Relaxed surfaces of CaNiGe2O6 (C2/c)

Miller indices refer to the conventional cell with roughly a = 10.1 Å, b = 8.9 Å, c = 5.4 Å, beta = 105.2°. A slab's termination, or an adsorbate's site, needn't be the most stable one. Unless it was free, the lattice is the bulk crystal's, which may come from another functional.

A (110) slab (8 Ca, 16 Ge, 8 Ni and 48 O atoms), relaxed in r2SCAN+U with the first 40 atoms held:
80
Lattice="5.4141 0 0 2.6828 13.2208 0 0 0 29.8637" pbc="T T F"
O 4.502 4.097 11.757
O 5.844 10.707 11.757
Ni 5.426 5.945 12.218
Ni 6.768 12.556 12.218
O 4.947 1.212 12.288
O 6.288 7.822 12.288
Ge 4.52 2.771 12.865
O 1.795 5.182 12.945
Ge 5.861 9.381 12.865
O 3.137 11.793 12.945
Ca 1.378 0.628 13.633
Ca 2.719 7.238 13.633
O 3.009 2.645 13.812
O 4.35 9.255 13.812
O 4.564 5.846 14.093
O 5.906 12.456 14.093
O 5.716 3.005 14.205
Ge 1.813 3.958 14.165
O 7.057 9.615 14.205
Ge 3.154 10.569 14.165
O 5.161 0.624 15.658
Ge 4.991 6.28 15.698
O 6.502 7.234 15.658
Ge 6.332 12.891 15.698
O 2.24 4.393 15.77
O 3.581 11.003 15.77
O 2.454 0.983 16.052
O 3.795 7.594 16.052
Ca 4.085 3.001 16.231
Ca 5.426 9.611 16.231
O 5.009 5.057 16.919
O 6.35 11.667 16.919
Ge 0.943 0.857 16.998
Ge 2.284 7.468 16.998
O 0.516 2.417 17.576
Ni 1.378 4.294 17.646
O 1.857 9.027 17.576
Ni 2.719 10.904 17.646
O 2.302 6.142 18.107
O 3.643 12.752 18.107
O 5.786 5.412 8.028
O 7.128 12.022 8.028
O 1.037 1.057 8.952
O 2.379 7.667 8.952
Ge 4.976 0.028 9.077
Ge 6.318 6.639 9.077
O 3.89 1.453 9.337
O 5.231 8.063 9.337
Ca 5.547 3.635 9.461
Ca 6.888 10.245 9.461
Ge 2.319 1.356 10.16
Ge 3.661 7.966 10.16
O 6.449 5.632 10.528
O 7.79 12.243 10.528
O 1.986 2.996 10.661
O 3.327 9.606 10.661
Ni 2.703 4.852 11.209
Ni 4.044 11.462 11.209
O 2.325 0.102 11.4
O 3.666 6.712 11.4
O 3.137 3.527 18.464
O 4.479 10.137 18.464
Ni 4.101 5.387 18.655
Ni 5.442 11.997 18.655
O 3.477 0.633 19.203
O 4.818 7.243 19.203
O 5.769 4.606 19.335
O 7.11 11.217 19.335
Ge 3.143 2.273 19.704
Ge 4.485 8.883 19.704
Ca 6.672 6.604 20.402
Ca 8.013 13.215 20.402
O 1.573 2.176 20.527
O 2.914 8.786 20.527
Ge 5.9 3.6 20.786
Ge 7.242 10.21 20.786
O 4.425 2.571 20.911
O 5.767 9.182 20.911
O 1.018 4.827 21.836
O 2.359 11.438 21.836
